Relaxed structures from a DFT study of Ba on Hf's site next to Si on Hf's site in HfO2 (P21/c)

They can include metastable forms, forms that only their symmetry keeps from distorting, and reference structures, such as a clean host or a free molecule. Many lattices were held, and may come from another functional. Learned potentials proposed many of the starting structures, and made any amorphous part.

A supercell with the defect (1 Ba, 30 Hf, 64 O and 1 Si atoms, charge -2), relaxed in r2SCAN:
96
Lattice="1.7293 0 -10.4475 9.3624 0 5.2101 -5.1136 -10.3633 0.0068" pbc="T T T"
O -1.311 -8.63 -9.623
Hf 0.404 -2.466 -9.362
Hf -2.465 -10.168 -8.916
O 4.373 -0.862 -8.658
O -0.815 -6.054 -8.648
O 1.095 -9.065 -8.022
O 1.053 -3.896 -7.955
O 1.475 -6.55 -7.773
O 1.508 -1.415 -7.717
O -1.695 -9.468 -7.068
O 3.35 -4.325 -7.021
Hf -0.045 -5.397 -6.761
Hf 5.051 -5.472 -6.735
Hf 5.096 -0.166 -6.747
Hf 2.074 -8.085 -6.373
O 3.778 -6.935 -6.296
Hf 2.218 -2.815 -6.306
Hf 7.287 -2.838 -6.307
O -1.27 -6.78 -5.981
O 3.96 -1.713 -6.049
O 0.275 -8.872 -5.623
O 5.852 -9.265 -5.384
O 0.623 -3.911 -5.347
O 5.673 -3.881 -5.322
O 6.279 -6.371 -5.211
O 1.182 -6.437 -5.103
O 1.12 -1.226 -5.102
O 6.287 -1.137 -4.995
O 2.341 -9.27 -4.538
O -2.219 -8.606 -4.402
O 8.025 -3.511 -4.448
O 2.858 -3.276 -4.37
Hf -0.411 -7.588 -4.15
Hf -0.439 -2.378 -4.131
Hf 4.672 -2.309 -4.145
Ba 4.22 -7.786 -3.965
Hf -3.364 -10.111 -3.669
Hf 6.785 -5.012 -3.703
Hf 1.757 -4.902 -3.686
Si 7.097 -0.183 -3.577
O -1.624 -6.053 -3.403
O 3.568 -5.577 -3.446
O 8.544 -0.995 -3.393
O 3.507 -0.813 -3.415
O 0.161 -3.813 -2.701
O 5.316 -3.69 -2.675
O 0.037 -8.933 -2.646
O 5.966 -1.156 -2.588
O 5.44 -9.241 -2.536
O 0.738 -6.487 -2.531
O 0.689 -1.321 -2.489
O 5.853 -6.4 -2.362
O 2.472 -9.583 -2.038
O -2.64 -9.498 -1.774
O 7.653 -4.242 -1.847
O 2.411 -4.337 -1.678
Hf 4.225 -0.145 -1.557
Hf -0.878 -5.425 -1.544
Hf 4.204 -5.34 -1.511
Hf 9.385 -0.233 -1.499
Hf 1.314 -8.038 -1.178
Hf 6.459 -7.969 -1.081
Hf 1.319 -2.779 -1.052
Hf 6.473 -2.792 -1.081
O 3.103 -6.998 -0.967
O -2.064 -6.912 -0.815
O 3.064 -1.728 -0.821
O 8.164 -1.707 -0.783
O -0.238 -9.113 -0.105
O 4.837 -9.105 -0.086
O -0.253 -3.969 -0.096
O 4.884 -3.91 -0.093
O 0.274 -6.468 0.07
O 5.321 -6.437 0.144
O 5.371 -1.256 0.069
O 0.227 -1.341 0.15
O 2.1 -8.702 0.693
O 7.198 -3.478 0.787
O 2.044 -3.418 0.861
Hf 3.788 -7.569 1.054
Hf -1.339 -7.544 1.058
Hf 3.8 -2.379 1.091
Hf 0.916 -10.164 1.491
Hf 0.896 -4.989 1.51
Hf 6.003 -4.987 1.531
O 2.64 -6.011 1.692
O 7.735 -0.9 1.787
O 4.413 -9.021 2.488
O 4.435 -3.861 2.507
O 4.908 -6.536 2.692
O 4.943 -1.353 2.723
O 1.655 -9.512 3.369
O 6.756 -4.312 3.41
Hf 8.465 -0.251 3.692
Hf 5.514 -7.973 4.164
O 7.288 -1.752 4.417

A supercell with the defect (1 Ba, 30 Hf, 64 O and 1 Si atoms, charge -2), relaxed in HSE06:
96
Lattice="1.7293 0 -10.4475 9.3624 0 5.2101 -5.1136 -10.3633 0.0068" pbc="T T T"
O -1.301 -8.644 -9.641
Hf 0.399 -2.468 -9.361
Hf -2.457 -10.167 -8.917
O -0.825 -6.069 -8.633
O 4.361 -0.877 -8.639
O 1.107 -9.065 -8.024
O 1.061 -3.903 -7.963
O 1.463 -6.552 -7.764
O 1.494 -1.42 -7.707
O -1.682 -9.446 -7.09
O 3.361 -4.307 -7.039
Hf -0.052 -5.398 -6.76
Hf 5.045 -5.474 -6.737
Hf 5.092 -0.161 -6.747
Hf 2.076 -8.082 -6.371
O 3.763 -6.913 -6.273
Hf 2.222 -2.817 -6.305
Hf 7.295 -2.841 -6.311
O -1.28 -6.769 -5.968
O 3.949 -1.691 -6.031
O 0.285 -8.864 -5.631
O 5.866 -9.268 -5.393
O 0.633 -3.908 -5.355
O 5.683 -3.875 -5.332
O 6.276 -6.368 -5.213
O 1.163 -6.435 -5.095
O 1.107 -1.227 -5.093
O 6.28 -1.132 -4.985
O 2.353 -9.271 -4.537
O 8.035 -3.527 -4.466
O -2.21 -8.625 -4.422
O 2.875 -3.298 -4.388
Hf -0.416 -7.589 -4.152
Hf -0.446 -2.378 -4.131
Hf 4.673 -2.307 -4.148
Ba 4.241 -7.792 -3.974
Hf -3.361 -10.111 -3.668
Hf 6.791 -5.012 -3.705
Hf 1.758 -4.9 -3.683
Si 7.096 -0.179 -3.572
O -1.634 -6.067 -3.388
O 3.546 -5.609 -3.424
O 8.532 -1.007 -3.381
O 3.498 -0.831 -3.396
O 0.167 -3.812 -2.708
O 5.326 -3.692 -2.686
O 0.043 -8.931 -2.649
O 5.961 -1.149 -2.583
O 5.446 -9.251 -2.537
O 0.728 -6.482 -2.521
O 0.678 -1.318 -2.481
O 5.846 -6.398 -2.359
O 2.475 -9.58 -2.042
O 7.66 -4.233 -1.863
O -2.63 -9.481 -1.793
O 2.424 -4.307 -1.697
Hf 4.224 -0.139 -1.559
Hf -0.882 -5.424 -1.545
Hf 4.198 -5.343 -1.514
Hf 9.381 -0.235 -1.499
Hf 1.314 -8.038 -1.177
Hf 6.462 -7.97 -1.082
Hf 6.477 -2.796 -1.082
Hf 1.322 -2.775 -1.048
O 3.09 -6.983 -0.946
O -2.069 -6.898 -0.798
O 3.052 -1.703 -0.798
O 8.154 -1.698 -0.768
O -0.228 -9.112 -0.11
O 4.846 -9.102 -0.092
O -0.242 -3.966 -0.101
O 4.893 -3.908 -0.103
O 0.264 -6.467 0.079
O 5.312 -6.439 0.149
O 5.365 -1.258 0.075
O 0.217 -1.343 0.161
O 2.106 -8.714 0.682
O 7.207 -3.494 0.769
O 2.055 -3.432 0.846
Hf 3.785 -7.57 1.052
Hf -1.341 -7.543 1.06
Hf 3.799 -2.376 1.089
Hf 0.921 -10.163 1.492
Hf 0.901 -4.986 1.51
Hf 6.006 -4.988 1.529
O 2.629 -6.027 1.709
O 7.725 -0.914 1.803
O 4.424 -9.022 2.48
O 4.45 -3.86 2.496
O 4.897 -6.535 2.695
O 4.932 -1.35 2.732
O 1.664 -9.498 3.359
O 6.765 -4.301 3.393
Hf 8.46 -0.252 3.693
Hf 5.521 -7.971 4.162
O 7.283 -1.742 4.43

A supercell with the defect (1 Ba, 30 Hf, 64 O and 1 Si atoms, charge -2), relaxed in PBEsol:
96
Lattice="1.7293 0 -10.4475 9.3624 0 5.2101 -5.1136 -10.3633 0.0068" pbc="T T T"
O -1.309 -8.63 -9.625
Hf 0.401 -2.457 -9.359
Hf -2.464 -10.165 -8.916
O 4.371 -0.864 -8.655
O -0.816 -6.05 -8.65
O 1.094 -9.063 -8.024
O 1.052 -3.892 -7.951
O 1.476 -6.547 -7.775
O 1.507 -1.413 -7.72
O -1.694 -9.469 -7.068
O 3.353 -4.322 -7.027
Hf -0.042 -5.402 -6.758
Hf 5.052 -5.474 -6.738
Hf 5.099 -0.171 -6.745
Hf 2.072 -8.087 -6.371
O 3.77 -6.926 -6.287
Hf 2.216 -2.82 -6.307
Hf 7.286 -2.844 -6.308
O -1.271 -6.787 -5.984
O 3.958 -1.715 -6.047
O 0.277 -8.872 -5.625
O 5.856 -9.265 -5.384
O 0.622 -3.909 -5.345
O 5.674 -3.881 -5.322
O 6.28 -6.372 -5.213
O 1.171 -6.43 -5.108
O 1.121 -1.226 -5.102
O 6.277 -1.116 -4.994
O 2.356 -9.235 -4.535
O -2.215 -8.606 -4.401
O 8.022 -3.506 -4.445
O 2.864 -3.286 -4.373
Hf -0.407 -7.586 -4.151
Hf -0.437 -2.374 -4.131
Hf 4.676 -2.306 -4.143
Ba 4.254 -7.777 -3.98
Hf -3.365 -10.108 -3.669
Hf 6.782 -5.007 -3.702
Hf 1.754 -4.901 -3.686
Si 7.085 -0.153 -3.565
O -1.625 -6.053 -3.405
O 3.561 -5.593 -3.439
O 8.543 -0.983 -3.393
O 3.501 -0.818 -3.413
O 0.063 -8.959 -2.665
O 0.16 -3.814 -2.698
O 5.312 -3.7 -2.676
O 5.959 -1.173 -2.58
O 5.44 -9.238 -2.535
O 0.732 -6.495 -2.532
O 0.688 -1.322 -2.491
O 5.854 -6.404 -2.364
O 2.473 -9.584 -2.027
O -2.631 -9.495 -1.779
O 7.652 -4.248 -1.845
O 2.41 -4.34 -1.68
Hf 4.229 -0.155 -1.556
Hf -0.876 -5.428 -1.544
Hf 4.205 -5.347 -1.51
Hf 9.389 -0.237 -1.499
Hf 1.311 -8.04 -1.177
Hf 6.456 -7.975 -1.08
Hf 1.315 -2.784 -1.052
Hf 6.471 -2.799 -1.082
O 3.1 -6.998 -0.957
O -2.064 -6.913 -0.816
O 3.062 -1.729 -0.819
O 8.164 -1.711 -0.784
O -0.238 -9.11 -0.112
O 4.839 -9.106 -0.083
O -0.256 -3.967 -0.093
O 4.885 -3.911 -0.092
O 0.273 -6.465 0.068
O 5.321 -6.437 0.142
O 0.225 -1.338 0.149
O 5.369 -1.255 0.071
O 2.099 -8.699 0.695
O 7.199 -3.475 0.79
O 2.047 -3.419 0.858
Hf 3.789 -7.564 1.055
Hf -1.338 -7.538 1.058
Hf 3.803 -2.376 1.091
Hf 0.914 -10.159 1.49
Hf 0.892 -4.983 1.51
Hf 6.002 -4.983 1.53
O 2.636 -6.013 1.697
O 7.734 -0.897 1.787
O 4.415 -9.02 2.491
O 4.436 -3.861 2.508
O 4.907 -6.536 2.689
O 4.943 -1.354 2.723
O 1.655 -9.512 3.37
O 6.756 -4.314 3.411
Hf 8.466 -0.256 3.692
Hf 5.516 -7.977 4.159
O 7.284 -1.752 4.418

A supercell with the defect (1 Ba, 30 Hf, 64 O and 1 Si atoms, charge -2), relaxed in RPBE:
96
Lattice="1.7293 0 -10.4475 9.3624 0 5.2101 -5.1136 -10.3633 0.0068" pbc="T T T"
O -1.337 -8.597 -9.585
Hf 0.403 -2.458 -9.364
Hf -2.474 -10.167 -8.915
O -0.794 -6.02 -8.681
O 4.397 -0.827 -8.7
O 1.08 -9.061 -8.022
O 1.04 -3.882 -7.944
O 1.492 -6.549 -7.783
O 1.525 -1.407 -7.732
O -1.732 -9.523 -7.024
O 3.326 -4.36 -6.988
Hf -0.038 -5.398 -6.761
Hf 5.055 -5.471 -6.733
Hf 5.101 -0.174 -6.75
Hf 2.074 -8.086 -6.374
O 3.808 -6.974 -6.329
Hf 2.214 -2.812 -6.306
Hf 7.281 -2.836 -6.302
O 3.986 -1.758 -6.083
O -1.256 -6.805 -6.01
O 0.262 -8.884 -5.624
O 5.824 -9.255 -5.368
O 0.612 -3.919 -5.337
O 5.659 -3.889 -5.311
O 6.282 -6.376 -5.207
O 1.204 -6.436 -5.115
O 1.138 -1.221 -5.114
O 6.293 -1.113 -5.007
O 2.32 -9.21 -4.501
O -2.237 -8.572 -4.365
O 8.001 -3.475 -4.414
O 2.833 -3.241 -4.336
Hf -0.401 -7.595 -4.151
Hf -0.431 -2.378 -4.132
Hf 4.675 -2.31 -4.143
Ba 4.218 -7.77 -3.97
Hf -3.365 -10.111 -3.668
Hf 6.778 -5.013 -3.699
Hf 1.761 -4.907 -3.688
Si 7.084 -0.157 -3.567
O 3.597 -5.549 -3.481
O -1.601 -6.024 -3.435
O 8.561 -0.95 -3.427
O 3.525 -0.78 -3.45
O 0.049 -8.96 -2.659
O 0.152 -3.815 -2.692
O 5.299 -3.69 -2.661
O 5.974 -1.177 -2.592
O 5.422 -9.216 -2.542
O 0.752 -6.503 -2.544
O 0.705 -1.329 -2.5
O 5.86 -6.413 -2.375
O 2.461 -9.602 -2.003
O 7.636 -4.27 -1.817
O -2.659 -9.533 -1.737
O 2.387 -4.389 -1.646
Hf 4.225 -0.154 -1.557
Hf -0.874 -5.427 -1.546
Hf 4.208 -5.344 -1.512
Hf 9.388 -0.228 -1.503
Hf 1.315 -8.038 -1.177
Hf 6.452 -7.972 -1.079
Hf 1.318 -2.787 -1.056
Hf 6.47 -2.792 -1.08
O 3.124 -7.027 -0.995
O 3.091 -1.776 -0.863
O -2.05 -6.943 -0.848
O 8.188 -1.738 -0.815
O -0.251 -9.115 -0.106
O 4.825 -9.11 -0.075
O -0.27 -3.973 -0.088
O 4.873 -3.918 -0.082
O 0.289 -6.464 0.059
O 5.334 -6.435 0.135
O 0.239 -1.332 0.136
O 5.381 -1.252 0.061
O 2.081 -8.671 0.723
O 7.18 -3.445 0.822
O 2.022 -3.386 0.893
Hf 3.789 -7.565 1.058
Hf -1.338 -7.542 1.053
Hf 3.803 -2.383 1.091
Hf 0.912 -10.166 1.49
Hf 0.891 -4.99 1.511
Hf 6.003 -4.986 1.534
O 2.66 -5.976 1.661
O 7.76 -0.865 1.753
O 4.399 -9.017 2.501
O 4.417 -3.86 2.52
O 4.922 -6.538 2.688
O 4.961 -1.36 2.712
O 1.632 -9.547 3.399
O 6.737 -4.341 3.443
Hf 8.472 -0.25 3.691
Hf 5.504 -7.975 4.169
O 7.304 -1.779 4.384
